Relaxed structures from a DFT study of these cases:
- a 2-atom Ta cluster on hydroxylated α-Al2O3(0001), with 15.3 bridging OH per nm²
- a single Ta adatom on hydroxylated α-Al2O3(0001), with 15.3 bridging OH per nm²
- a 3-atom Ta cluster on hydroxylated α-Al2O3(0001), with 15.3 bridging OH per nm²
- a 4-atom Ta cluster on hydroxylated α-Al2O3(0001), with 15.3 bridging OH per nm²
- a 5-atom Ta cluster on hydroxylated α-Al2O3(0001), with 15.3 bridging OH per nm²
- a 6-atom Ta cluster on hydroxylated α-Al2O3(0001), with 15.3 bridging OH per nm²

They can include metastable forms and reference structures, such as a clean host or a free molecule. Learned potentials proposed many of the starting structures, and made any amorphous part.

A slab (Al49H21O84Ta3, net moment 1 μB), relaxed in r2SCAN+rVV10 with the first 35 atoms held:
157
Lattice="12.5758 0 0 -6.2879 10.891 0 0 0 26" pbc="T T F"
Al 0.001 0 2
Al 8.085 1.556 2
Al 3.594 3.112 2
Al -0.897 4.668 2
Al 7.187 6.224 2
Al 2.696 7.78 2
Al -1.796 9.336 2
O 11.002 0.59 2.137
O 1.299 1.069 2.137
O 3.871 1.453 2.137
O 6.511 2.146 2.137
O 9.383 2.625 2.137
O -0.621 3.009 2.137
O 2.019 3.702 2.137
O 4.892 4.181 2.137
O 7.464 4.565 2.137
O -2.472 5.258 2.137
O 0.401 5.737 2.137
O 2.972 6.121 2.137
O 5.612 6.814 2.137
O -4.091 7.293 2.137
O -1.519 7.677 2.137
O 1.121 8.369 2.137
O 3.994 8.848 2.137
O 6.565 9.233 2.137
O -3.37 9.925 2.137
O -0.498 10.404 2.137
O 2.074 10.788 2.137
Al 5.39 1.038 3.002
Al 0.899 2.594 3.002
Al 8.984 4.149 3.002
Al 4.492 5.705 3.002
Al 0.001 7.261 3.002
Al -4.49 8.817 3.002
Al 3.594 10.373 3.002
Al 2.693 0.522 3.279
Al 10.78 2.075 3.281
Al 6.289 3.631 3.283
Al 1.798 5.187 3.282
Al -2.695 6.74 3.279
Al 5.39 8.298 3.282
Al 0.902 9.854 3.28
O 4.277 0.069 4.276
O 6.789 0.558 4.279
O 9.599 0.931 4.278
O -0.218 1.625 4.276
O 2.299 2.116 4.279
O 5.106 2.488 4.284
O 7.869 3.175 4.282
O 10.381 3.671 4.279
O 0.615 4.047 4.28
O 3.378 4.734 4.282
O 5.89 5.226 4.284
O 8.7 5.599 4.279
O -1.115 6.291 4.284
O 1.398 6.782 4.28
O 4.212 7.155 4.283
O 6.97 7.844 4.28
O -3.094 8.339 4.275
O -0.284 8.713 4.278
O 2.48 9.399 4.281
O 4.991 9.893 4.276
O -4.774 10.267 4.279
Al -1.798 9.336 5.123
Al 12.569 0.001 5.151
Al 8.092 1.551 5.155
Al 3.592 3.116 5.157
Al -0.898 4.665 5.155
Al 7.188 6.222 5.153
Al 2.7 7.777 5.155
Al 5.395 1.045 5.603
Al 0.89 2.602 5.61
Al 8.979 4.14 5.612
Al 4.492 5.706 5.623
Al 0.004 7.259 5.61
Al -4.504 8.821 5.608
Al 3.596 10.368 5.617
O 1.103 0.963 6.441
O 8.363 0.118 6.463
O 11.189 0.474 6.466
O 3.873 1.665 6.473
O 6.698 2.029 6.469
O 9.203 2.514 6.467
O -0.626 3.237 6.464
O 2.205 3.591 6.465
O 4.706 4.067 6.473
O 7.461 4.783 6.463
O -2.291 5.144 6.466
O 0.207 5.634 6.473
O 2.967 6.34 6.465
O 5.803 6.704 6.484
O 8.302 7.188 6.457
O -1.532 7.9 6.455
O 1.306 8.26 6.46
O 3.812 8.739 6.472
O 6.554 9.45 6.457
O -3.167 9.835 6.455
O -0.674 10.303 6.463
Al 2.662 0.541 7.351
Al 10.792 2.067 7.397
Al 6.292 3.614 7.399
Al 1.795 5.184 7.402
Al -2.708 6.726 7.361
Al 5.389 8.296 7.421
Al 0.923 9.85 7.4
Al 12.572 0.002 7.728
Al 8.076 1.568 7.73
Al 3.568 3.131 7.741
Al -0.927 4.698 7.735
Al 7.16 6.213 7.729
Al 2.669 7.795 7.726
Al -1.763 9.355 7.661
H 4.868 0.676 8.546
H -3.853 8.76 8.49
O -0.275 8.864 8.547
O -4.712 10.417 8.508
O 6.935 0.439 8.6
O 9.615 1.096 8.57
O -0.41 1.529 8.615
O 2.427 1.987 8.565
H 0.343 2.143 8.649
O 5.11 2.626 8.573
O 7.665 3.084 8.628
O -2.046 3.559 8.612
O 0.609 4.226 8.578
O 3.161 4.647 8.634
O 6.036 5.077 8.61
O 8.712 5.787 8.564
O -1.349 6.258 8.618
O 1.527 6.672 8.595
H -0.577 6.852 8.627
O 4.193 7.321 8.584
O 6.76 7.726 8.595
O -2.985 8.3 8.588
O 2.276 9.319 8.621
O 5.155 9.778 8.619
O 4.15 0.009 8.662
H 8.42 3.695 8.665
H 3.906 5.271 8.674
H 3.026 9.936 8.656
H 7.244 0.154 9.466
H 9.779 1.317 9.486
H 2.547 1.734 9.492
H 5.262 2.864 9.489
H -1.683 3.289 9.459
H 0.793 4.436 9.494
H 6.392 4.818 9.464
H 8.858 5.997 9.494
H 1.848 6.436 9.468
H 4.341 7.557 9.499
H 7.084 8.036 9.456
H -0.167 9.021 9.502
H 5.457 9.601 9.515
H -4.5 10.517 9.475
Ta -2.566 8.208 10.7
Ta -2.09 10.596 10.836
Ta -4.124 9.696 11.9

A slab (Al49H21O84Ta3, net moment 1 μB), relaxed in r2SCAN+rVV10 with the first 35 atoms held:
157
Lattice="12.5758 0 0 -6.2879 10.891 0 0 0 26" pbc="T T F"
Al 0.001 0 2
Al 8.085 1.556 2
Al 3.594 3.112 2
Al -0.897 4.668 2
Al 7.187 6.224 2
Al 2.696 7.78 2
Al -1.796 9.336 2
O 11.002 0.59 2.137
O 1.299 1.069 2.137
O 3.871 1.453 2.137
O 6.511 2.146 2.137
O 9.383 2.625 2.137
O -0.621 3.009 2.137
O 2.019 3.702 2.137
O 4.892 4.181 2.137
O 7.464 4.565 2.137
O -2.472 5.258 2.137
O 0.401 5.737 2.137
O 2.972 6.121 2.137
O 5.612 6.814 2.137
O -4.091 7.293 2.137
O -1.519 7.677 2.137
O 1.121 8.369 2.137
O 3.994 8.848 2.137
O 6.565 9.233 2.137
O -3.37 9.925 2.137
O -0.498 10.404 2.137
O 2.074 10.788 2.137
Al 5.39 1.038 3.002
Al 0.899 2.594 3.002
Al 8.984 4.149 3.002
Al 4.492 5.705 3.002
Al 0.001 7.261 3.002
Al -4.49 8.817 3.002
Al 3.594 10.373 3.002
Al 2.695 0.519 3.281
Al 10.78 2.075 3.281
Al 6.289 3.631 3.282
Al 1.797 5.185 3.281
Al -2.695 6.742 3.282
Al 5.393 8.299 3.28
Al 0.898 9.856 3.279
O 4.277 0.064 4.281
O 6.79 0.556 4.282
O 9.594 0.933 4.279
O -0.212 1.624 4.278
O 2.299 2.116 4.274
O 5.107 2.487 4.278
O 7.868 3.177 4.281
O 10.38 3.67 4.28
O 0.614 4.051 4.282
O 3.377 4.734 4.28
O 5.89 5.227 4.277
O 8.7 5.599 4.281
O -1.113 6.288 4.285
O 1.397 6.786 4.283
O 4.208 7.156 4.277
O 6.972 7.845 4.279
O -3.091 8.335 4.279
O -0.283 8.71 4.287
O 2.477 9.402 4.277
O 4.994 9.897 4.274
O -4.772 10.267 4.277
Al 2.699 7.784 5.134
Al 0.007 0 5.152
Al 8.084 1.558 5.156
Al 3.595 3.109 5.151
Al -0.902 4.664 5.156
Al 7.187 6.222 5.154
Al -1.803 9.332 5.154
Al 5.385 1.038 5.612
Al 0.896 2.59 5.61
Al 8.976 4.147 5.618
Al 4.496 5.703 5.612
Al -0.005 7.266 5.609
Al -4.493 8.817 5.615
Al 3.605 10.385 5.602
O 11.197 0.495 6.445
O 3.816 8.749 6.446
O 8.367 0.108 6.473
O 1.125 0.963 6.463
O 3.871 1.674 6.466
O 6.695 2.027 6.467
O 9.194 2.513 6.469
O -0.618 3.242 6.465
O 2.201 3.587 6.457
O 4.703 4.073 6.465
O 7.454 4.783 6.465
O -2.289 5.144 6.473
O 0.211 5.651 6.489
O 2.96 6.341 6.454
O 5.8 6.704 6.463
O 8.292 7.184 6.468
O -1.521 7.886 6.48
O 1.323 8.267 6.487
O 6.57 9.458 6.461
O -3.179 9.807 6.466
O -0.685 10.285 6.462
Al 2.709 0.51 7.402
Al 10.786 2.072 7.39
Al 6.284 3.623 7.398
Al 1.795 5.173 7.367
Al -2.723 6.728 7.398
Al 5.414 8.307 7.408
Al 0.888 9.865 7.359
Al 0.002 0.032 7.721
Al 8.061 1.575 7.738
Al 3.567 3.131 7.724
Al -0.924 4.685 7.738
Al 7.149 6.238 7.728
Al 2.778 7.788 7.685
Al -1.808 9.338 7.73
H 0.773 7.32 8.516
O 5.128 9.817 8.528
H 3.094 10.017 8.503
O 6.918 0.419 8.566
O 9.608 1.089 8.56
O -0.416 1.548 8.618
O 2.443 2.001 8.605
O 5.1 2.666 8.579
O 7.649 3.089 8.631
O 10.526 3.545 8.602
O 0.629 4.252 8.564
O 3.138 4.676 8.592
O 6.016 5.112 8.607
H 3.906 5.268 8.644
O 8.675 5.752 8.564
O 4.265 7.348 8.556
O 6.765 7.758 8.646
O -2.946 8.222 8.602
O -0.229 8.815 8.566
O -4.755 10.435 8.565
O -2.199 10.86 8.622
H 4.834 0.593 8.652
H 0.337 2.16 8.653
H 8.396 3.709 8.666
O -1.411 6.159 8.672
O 1.56 6.748 8.652
H 7.507 8.384 8.698
O 2.375 9.361 8.66
H -0.82 6.886 8.878
H 7.059 0.202 9.497
H 9.783 1.265 9.486
H 2.789 1.75 9.465
H 5.249 2.918 9.491
H -1.707 3.277 9.457
H 0.873 4.397 9.481
H 6.349 4.851 9.47
H 8.872 5.952 9.479
H -2.697 8.018 9.506
H -0.027 9.003 9.51
H 5.146 9.657 9.484
H -4.617 10.643 9.489
Ta 4.353 7.399 10.502
Ta 1.907 6.824 10.824
Ta 2.565 9.103 10.848
H 4.307 8.908 11.736

A slab (Al49H21O84Ta3, net moment 3 μB), relaxed in PBEsol with the first 35 atoms held:
157
Lattice="12.5758 0 0 -6.2879 10.891 0 0 0 26" pbc="T T F"
Al 0.001 0 2
Al 8.085 1.556 2
Al 3.594 3.112 2
Al -0.897 4.668 2
Al 7.187 6.224 2
Al 2.696 7.78 2
Al -1.796 9.336 2
O 11.002 0.59 2.137
O 1.299 1.069 2.137
O 3.871 1.453 2.137
O 6.511 2.146 2.137
O 9.383 2.625 2.137
O -0.621 3.009 2.137
O 2.019 3.702 2.137
O 4.892 4.181 2.137
O 7.464 4.565 2.137
O -2.472 5.258 2.137
O 0.401 5.737 2.137
O 2.972 6.121 2.137
O 5.612 6.814 2.137
O -4.091 7.293 2.137
O -1.519 7.677 2.137
O 1.121 8.369 2.137
O 3.994 8.848 2.137
O 6.565 9.233 2.137
O -3.37 9.925 2.137
O -0.498 10.404 2.137
O 2.074 10.788 2.137
Al 5.39 1.038 3.002
Al 0.899 2.594 3.002
Al 8.984 4.149 3.002
Al 4.492 5.705 3.002
Al 0.001 7.261 3.002
Al -4.49 8.817 3.002
Al 3.594 10.373 3.002
Al 2.695 0.522 3.291
Al 10.778 2.075 3.292
Al 6.288 3.63 3.294
Al 1.799 5.187 3.295
Al -2.692 6.74 3.292
Al 5.388 8.298 3.293
Al 0.901 9.854 3.293
O 4.269 0.064 4.29
O 6.783 0.555 4.287
O 9.594 0.931 4.286
O -0.218 1.624 4.285
O 2.297 2.112 4.29
O 5.107 2.488 4.287
O 7.866 3.178 4.289
O 10.38 3.667 4.284
O 0.618 4.044 4.285
O 3.38 4.738 4.291
O 5.891 5.228 4.292
O 8.703 5.601 4.287
O -1.115 6.29 4.291
O 1.4 6.78 4.288
O 4.216 7.157 4.292
O 6.971 7.848 4.295
O -3.095 8.341 4.29
O -0.28 8.709 4.287
O 2.478 9.401 4.29
O 4.991 9.892 4.286
O -4.772 10.266 4.291
Al 12.57 0.002 5.153
Al 8.081 1.552 5.171
Al 3.597 3.117 5.175
Al -0.895 4.662 5.166
Al 7.192 6.221 5.16
Al 2.698 7.777 5.17
Al -1.789 9.333 5.151
Al 5.391 1.038 5.618
Al 0.897 2.603 5.623
Al 8.978 4.138 5.619
Al 4.495 5.706 5.635
Al 0.005 7.255 5.629
Al -4.497 8.817 5.613
Al 3.576 10.377 5.626
O 8.346 0.119 6.485
O 11.173 0.493 6.472
O 1.096 0.956 6.475
O 3.871 1.669 6.476
O 6.69 2.034 6.483
O 9.189 2.516 6.481
O -0.622 3.231 6.478
O 2.21 3.593 6.48
O 4.707 4.073 6.492
O 7.459 4.788 6.476
O -2.281 5.125 6.474
O 0.222 5.624 6.482
O 2.983 6.351 6.489
O 5.811 6.717 6.507
O 8.318 7.186 6.486
O -1.541 7.892 6.477
O 1.306 8.255 6.486
O 3.812 8.748 6.481
O 6.565 9.463 6.492
O -3.205 9.821 6.517
O -0.695 10.288 6.477
Al 2.68 0.552 7.381
Al 10.764 2.094 7.416
Al 6.282 3.623 7.428
Al 1.812 5.188 7.427
Al -2.663 6.681 7.397
Al 5.379 8.316 7.416
Al 0.899 9.838 7.444
Al 12.506 0.069 7.729
Al 7.181 6.211 7.734
Al -1.801 9.332 7.72
Al 8.054 1.568 7.761
Al 3.552 3.118 7.781
Al -0.894 4.681 7.76
Al 2.682 7.802 7.76
H 4.913 0.655 8.531
H -3.959 8.218 8.544
H -4.945 9.474 8.516
O 4.143 0.023 8.646
O 6.892 0.443 8.613
O 9.605 1.087 8.59
O 2.4 1.96 8.584
O 5.112 2.635 8.592
O 10.514 3.568 8.629
O 0.641 4.19 8.594
O 8.719 5.763 8.594
O -1.312 6.218 8.633
O 1.545 6.668 8.628
O 4.245 7.344 8.624
O 6.929 7.849 8.581
O -0.295 8.843 8.586
O 2.278 9.33 8.65
O 5.148 9.789 8.631
O -0.428 1.571 8.652
H 0.345 2.189 8.669
O 7.66 3.103 8.653
H 8.429 3.721 8.684
O 3.173 4.654 8.665
O 6.038 5.124 8.65
H 3.948 5.262 8.708
H -0.567 6.865 8.68
O -2.966 8.214 8.678
H 3.021 9.978 8.672
O -4.801 10.447 8.682
H 7.116 0.168 9.52
H 9.768 1.313 9.517
H 2.578 1.608 9.52
H 5.234 2.811 9.538
H -1.692 3.28 9.48
H 0.841 4.384 9.52
H 6.429 4.814 9.485
H 8.871 6.065 9.517
H 1.882 6.404 9.499
H 4.329 7.686 9.529
H -0.323 9.071 9.55
H 5.484 9.646 9.55
H 6.885 7.914 9.58
Ta -2.899 8.426 10.825
Ta -4.604 10.389 10.848
Ta -2.264 10.781 10.85

A slab (Al49H21O84Ta3, net moment 3 μB), relaxed in rev-vdW-DF2 with the first 35 atoms held:
157
Lattice="12.5758 0 0 -6.2879 10.891 0 0 0 26" pbc="T T F"
Al 0.001 0 2
Al 8.085 1.556 2
Al 3.594 3.112 2
Al -0.897 4.668 2
Al 7.187 6.224 2
Al 2.696 7.78 2
Al -1.796 9.336 2
O 11.002 0.59 2.137
O 1.299 1.069 2.137
O 3.871 1.453 2.137
O 6.511 2.146 2.137
O 9.383 2.625 2.137
O -0.621 3.009 2.137
O 2.019 3.702 2.137
O 4.892 4.181 2.137
O 7.464 4.565 2.137
O -2.472 5.258 2.137
O 0.401 5.737 2.137
O 2.972 6.121 2.137
O 5.612 6.814 2.137
O -4.091 7.293 2.137
O -1.519 7.677 2.137
O 1.121 8.369 2.137
O 3.994 8.848 2.137
O 6.565 9.233 2.137
O -3.37 9.925 2.137
O -0.498 10.404 2.137
O 2.074 10.788 2.137
Al 5.39 1.038 3.002
Al 0.899 2.594 3.002
Al 8.984 4.149 3.002
Al 4.492 5.705 3.002
Al 0.001 7.261 3.002
Al -4.49 8.817 3.002
Al 3.594 10.373 3.002
Al 2.695 0.522 3.3
Al 10.778 2.075 3.3
Al 6.288 3.63 3.302
Al 1.799 5.187 3.303
Al -2.692 6.74 3.3
Al 5.388 8.298 3.301
Al 0.901 9.854 3.3
O 4.268 0.062 4.301
O 6.785 0.555 4.297
O 9.594 0.933 4.296
O -0.218 1.623 4.295
O 2.298 2.112 4.3
O 5.106 2.489 4.297
O 7.865 3.178 4.299
O 10.381 3.667 4.294
O 0.616 4.045 4.295
O 3.379 4.736 4.3
O 5.892 5.227 4.301
O 8.702 5.603 4.297
O -1.116 6.29 4.302
O 1.402 6.78 4.298
O 4.214 7.158 4.302
O 6.97 7.847 4.305
O -3.093 8.341 4.302
O -0.281 8.71 4.298
O 2.477 9.401 4.299
O 4.993 9.891 4.296
O -4.772 10.268 4.302
Al 12.571 0.002 5.169
Al 8.081 1.553 5.186
Al 3.596 3.117 5.189
Al -0.896 4.662 5.18
Al 7.191 6.22 5.174
Al 2.697 7.778 5.184
Al -1.788 9.333 5.167
Al 5.391 1.039 5.635
Al 0.897 2.603 5.64
Al 8.978 4.139 5.636
Al 0.005 7.255 5.645
Al -4.497 8.817 5.631
Al 3.578 10.377 5.642
Al 4.494 5.706 5.651
O 8.348 0.117 6.505
O 11.174 0.493 6.493
O 1.1 0.957 6.497
O 3.871 1.667 6.498
O 6.689 2.036 6.504
O 9.192 2.517 6.502
O -0.623 3.229 6.5
O 2.209 3.595 6.499
O 4.71 4.074 6.512
O 7.459 4.787 6.497
O -2.282 5.128 6.493
O 0.224 5.624 6.503
O 2.98 6.348 6.511
O 5.808 6.717 6.524
O 8.319 7.189 6.51
O -1.539 7.892 6.5
O 1.305 8.257 6.504
O 3.812 8.747 6.501
O 6.565 9.46 6.516
O -3.208 9.82 6.545
O -0.694 10.291 6.499
Al 2.681 0.552 7.411
Al 10.765 2.092 7.445
Al -2.661 6.684 7.424
Al 5.377 8.314 7.44
Al 6.283 3.624 7.455
Al 1.811 5.188 7.454
Al 0.901 9.84 7.466
Al -1.801 9.335 7.749
Al 12.511 0.067 7.757
Al 8.055 1.569 7.786
Al 3.556 3.123 7.804
Al -0.895 4.679 7.786
Al 7.181 6.213 7.759
Al 2.68 7.8 7.786
O 6.895 0.445 8.642
H 4.913 0.648 8.568
O 9.604 1.089 8.623
O 2.401 1.969 8.61
O 5.111 2.64 8.624
O 0.64 4.191 8.626
O 8.721 5.766 8.619
O 6.913 7.84 8.618
H -3.935 8.241 8.6
O -0.291 8.848 8.614
H -4.933 9.486 8.579
O 4.144 0.022 8.685
O -0.428 1.568 8.681
H 0.339 2.187 8.713
O 7.662 3.101 8.683
O 10.509 3.572 8.656
H 8.427 3.717 8.725
O 3.173 4.654 8.694
O 6.037 5.13 8.679
O -1.309 6.214 8.664
O 1.537 6.674 8.655
H -0.562 6.852 8.718
O 4.24 7.342 8.654
O -2.95 8.218 8.724
O 2.278 9.325 8.681
O 5.141 9.792 8.653
H 3.021 9.968 8.717
O -4.802 10.457 8.727
H 3.942 5.264 8.751
H 2.572 1.647 9.55
H -1.736 3.312 9.531
H 6.394 4.843 9.536
H 1.834 6.435 9.547
H 7.117 0.196 9.557
H 9.765 1.298 9.554
H 5.235 2.814 9.571
H 0.833 4.367 9.558
H 8.875 6.028 9.551
H 4.317 7.655 9.57
H 6.824 7.867 9.607
H -0.27 9.06 9.575
H 5.424 9.661 9.587
Ta -2.894 8.434 10.918
Ta -4.603 10.409 10.934
Ta -2.255 10.811 10.93

A slab (Al49H21O84Ta3, net moment 1 μB), relaxed in PBEsol with the first 35 atoms held:
157
Lattice="12.5758 0 0 -6.2879 10.891 0 0 0 26" pbc="T T F"
Al 0.001 0 2
Al 8.085 1.556 2
Al 3.594 3.112 2
Al -0.897 4.668 2
Al 7.187 6.224 2
Al 2.696 7.78 2
Al -1.796 9.336 2
O 11.002 0.59 2.137
O 1.299 1.069 2.137
O 3.871 1.453 2.137
O 6.511 2.146 2.137
O 9.383 2.625 2.137
O -0.621 3.009 2.137
O 2.019 3.702 2.137
O 4.892 4.181 2.137
O 7.464 4.565 2.137
O -2.472 5.258 2.137
O 0.401 5.737 2.137
O 2.972 6.121 2.137
O 5.612 6.814 2.137
O -4.091 7.293 2.137
O -1.519 7.677 2.137
O 1.121 8.369 2.137
O 3.994 8.848 2.137
O 6.565 9.233 2.137
O -3.37 9.925 2.137
O -0.498 10.404 2.137
O 2.074 10.788 2.137
Al 5.39 1.038 3.002
Al 0.899 2.594 3.002
Al 8.984 4.149 3.002
Al 4.492 5.705 3.002
Al 0.001 7.261 3.002
Al -4.49 8.817 3.002
Al 3.594 10.373 3.002
Al 2.693 0.522 3.29
Al 10.78 2.075 3.293
Al 6.29 3.631 3.295
Al 1.798 5.187 3.295
Al -2.695 6.74 3.291
Al 5.39 8.298 3.294
Al 0.902 9.854 3.292
O 4.278 0.071 4.284
O 6.79 0.557 4.287
O 9.602 0.931 4.287
O -0.219 1.626 4.286
O 2.298 2.114 4.288
O 5.109 2.489 4.292
O 7.868 3.176 4.292
O 10.38 3.67 4.288
O 0.616 4.047 4.289
O 3.377 4.735 4.291
O 5.889 5.224 4.294
O 8.701 5.6 4.29
O -1.117 6.293 4.293
O 1.397 6.782 4.29
O 4.213 7.154 4.292
O 6.968 7.845 4.29
O -3.096 8.336 4.283
O -0.281 8.713 4.286
O 2.479 9.4 4.291
O 4.99 9.89 4.286
O -4.774 10.266 4.288
Al -1.798 9.337 5.134
Al 12.568 -0.001 5.165
Al 8.094 1.55 5.168
Al 3.593 3.115 5.171
Al -0.899 4.666 5.17
Al 7.187 6.223 5.169
Al 2.7 7.776 5.169
Al 5.398 1.044 5.614
Al 0.889 2.602 5.621
Al 8.979 4.141 5.625
Al 4.489 5.704 5.636
Al 0.002 7.261 5.623
Al -4.503 8.821 5.618
Al 3.597 10.366 5.631
O 8.367 0.121 6.483
O 11.192 0.47 6.487
O 1.101 0.959 6.458
O 3.874 1.666 6.488
O 6.701 2.028 6.487
O 9.205 2.515 6.487
O -0.625 3.241 6.483
O 2.203 3.588 6.487
O 4.704 4.065 6.493
O 7.462 4.783 6.486
O -2.296 5.148 6.49
O 0.203 5.636 6.493
O 2.964 6.34 6.483
O 5.799 6.7 6.507
O 8.292 7.19 6.478
O -1.533 7.903 6.473
O 1.303 8.261 6.485
O 3.812 8.737 6.493
O 6.557 9.445 6.482
O -3.162 9.839 6.461
O -0.667 10.304 6.48
Al 2.665 0.539 7.361
Al 10.799 2.067 7.416
Al 6.291 3.609 7.414
Al 1.792 5.184 7.422
Al -2.718 6.738 7.384
Al 5.389 8.292 7.448
Al 0.927 9.853 7.429
Al -1.753 9.362 7.685
Al 8.081 1.569 7.757
Al 3.561 3.127 7.771
Al -0.935 4.709 7.765
Al 7.15 6.211 7.761
Al 2.666 7.797 7.755
Al -6.286 10.888 7.759
H -3.857 8.895 8.488
O -4.693 10.379 8.534
O 6.931 0.439 8.631
H 4.874 0.715 8.58
O 9.624 1.079 8.597
O -0.397 1.536 8.646
O 2.406 1.976 8.594
O 5.109 2.596 8.597
O -2.047 3.554 8.65
O 0.606 4.217 8.607
O 6.024 5.057 8.643
O 8.71 5.782 8.602
O -1.357 6.281 8.65
O 1.52 6.668 8.629
O 4.189 7.296 8.607
O -3.016 8.333 8.591
O -0.275 8.851 8.592
O 4.152 0.022 8.683
H 0.379 2.147 8.66
O 7.671 3.091 8.663
H 8.437 3.711 8.687
O 3.162 4.652 8.669
H 3.92 5.285 8.692
H -0.58 6.896 8.651
O 6.718 7.696 8.672
O 2.284 9.33 8.655
O 5.155 9.771 8.658
H 3.045 9.958 8.674
H 7.218 8.106 9.42
H 7.262 0.124 9.49
H 9.789 1.34 9.514
H 2.563 1.649 9.509
H 5.274 2.867 9.512
H -1.617 3.247 9.465
H 0.797 4.468 9.521
H 6.442 4.765 9.47
H 8.85 6.061 9.527
H 1.899 6.402 9.482
H 4.368 7.559 9.52
H 5.518 9.554 9.535
H -4.42 10.546 9.518
H -0.22 9.058 9.559
Ta -2.591 8.223 10.667
Ta -2.153 10.614 10.844
Ta -4.205 9.67 11.806

A slab (Al49H21O84Ta3, net moment 1 μB), relaxed in rev-vdW-DF2 with the first 35 atoms held:
157
Lattice="12.5758 0 0 -6.2879 10.891 0 0 0 26" pbc="T T F"
Al 0.001 0 2
Al 8.085 1.556 2
Al 3.594 3.112 2
Al -0.897 4.668 2
Al 7.187 6.224 2
Al 2.696 7.78 2
Al -1.796 9.336 2
O 11.002 0.59 2.137
O 1.299 1.069 2.137
O 3.871 1.453 2.137
O 6.511 2.146 2.137
O 9.383 2.625 2.137
O -0.621 3.009 2.137
O 2.019 3.702 2.137
O 4.892 4.181 2.137
O 7.464 4.565 2.137
O -2.472 5.258 2.137
O 0.401 5.737 2.137
O 2.972 6.121 2.137
O 5.612 6.814 2.137
O -4.091 7.293 2.137
O -1.519 7.677 2.137
O 1.121 8.369 2.137
O 3.994 8.848 2.137
O 6.565 9.233 2.137
O -3.37 9.925 2.137
O -0.498 10.404 2.137
O 2.074 10.788 2.137
Al 5.39 1.038 3.002
Al 0.899 2.594 3.002
Al 8.984 4.149 3.002
Al 4.492 5.705 3.002
Al 0.001 7.261 3.002
Al -4.49 8.817 3.002
Al 3.594 10.373 3.002
Al 2.693 0.521 3.299
Al 10.78 2.074 3.301
Al 6.289 3.631 3.303
Al 1.798 5.187 3.302
Al -2.695 6.74 3.299
Al 5.39 8.298 3.302
Al 0.902 9.854 3.3
O 4.275 0.069 4.295
O 6.79 0.557 4.298
O 9.6 0.932 4.297
O -0.22 1.624 4.295
O 2.3 2.114 4.298
O 5.107 2.49 4.303
O 7.867 3.175 4.302
O 10.381 3.669 4.297
O 0.615 4.048 4.299
O 3.377 4.734 4.301
O 5.891 5.224 4.303
O 8.7 5.601 4.298
O -1.117 6.291 4.302
O 1.399 6.781 4.299
O 4.213 7.156 4.303
O 6.968 7.844 4.3
O -3.094 8.337 4.294
O -0.282 8.714 4.297
O 2.478 9.399 4.3
O 4.992 9.891 4.295
O -4.774 10.268 4.298
Al 12.569 0.001 5.18
Al 8.092 1.55 5.183
Al 3.592 3.116 5.186
Al -0.898 4.665 5.183
Al 7.188 6.222 5.181
Al 2.7 7.777 5.184
Al -1.797 9.336 5.152
Al 5.395 1.044 5.632
Al 0.89 2.602 5.638
Al 8.979 4.141 5.64
Al 0.003 7.259 5.639
Al -4.504 8.821 5.636
Al 3.596 10.368 5.646
Al 4.492 5.705 5.652
O 8.364 0.117 6.503
O 11.188 0.474 6.507
O 1.103 0.964 6.479
O 3.874 1.664 6.512
O 6.698 2.029 6.509
O 9.204 2.515 6.508
O -0.625 3.237 6.505
O 2.203 3.59 6.507
O 4.707 4.068 6.514
O 7.461 4.782 6.505
O -2.293 5.146 6.505
O 0.209 5.634 6.512
O 2.968 6.34 6.507
O 5.801 6.704 6.527
O 8.301 7.189 6.497
O -1.531 7.9 6.495
O 1.304 8.26 6.503
O 3.814 8.739 6.514
O 6.555 9.448 6.5
O -3.169 9.835 6.493
O -0.673 10.304 6.504
Al 2.663 0.539 7.395
Al 10.794 2.068 7.444
Al 6.293 3.612 7.445
Al 1.795 5.183 7.449
Al -2.708 6.73 7.41
Al 5.391 8.296 7.471
Al 0.922 9.85 7.451
Al -1.766 9.356 7.718
Al -0.003 0.003 7.783
Al 8.076 1.569 7.784
Al 3.567 3.13 7.795
Al -0.929 4.7 7.788
Al 7.16 6.213 7.782
Al 2.669 7.796 7.78
H -3.879 8.778 8.538
H 4.879 0.684 8.622
O 9.619 1.081 8.628
O 2.413 1.988 8.624
O 5.113 2.609 8.63
O 0.611 4.212 8.636
O 8.715 5.772 8.624
O 4.196 7.306 8.645
O -3.002 8.306 8.645
O -0.275 8.853 8.613
O -4.709 10.403 8.567
O 4.148 0.01 8.727
O 6.924 0.442 8.659
O -0.405 1.537 8.678
H 0.36 2.154 8.708
O 7.671 3.09 8.692
O -2.057 3.56 8.673
H 8.436 3.708 8.726
O 3.166 4.652 8.698
O 6.025 5.077 8.673
H 3.92 5.283 8.737
O -1.345 6.264 8.676
O 1.516 6.673 8.655
H -0.566 6.871 8.688
O 6.767 7.732 8.659
O 2.281 9.325 8.686
O 5.145 9.78 8.683
H 3.04 9.95 8.717
H 7.235 0.152 9.533
H -1.676 3.282 9.522
H 6.402 4.803 9.525
H 1.849 6.431 9.533
H 7.11 8.049 9.525
H -4.474 10.554 9.54
H 9.782 1.317 9.552
H 2.564 1.702 9.551
H 5.271 2.856 9.553
H 0.795 4.437 9.558
H 8.866 6.012 9.557
H 4.339 7.565 9.566
H -0.184 9.032 9.577
H 5.464 9.597 9.583
Ta -2.601 8.208 10.771
Ta -2.144 10.61 10.922
Ta -4.201 9.682 11.931
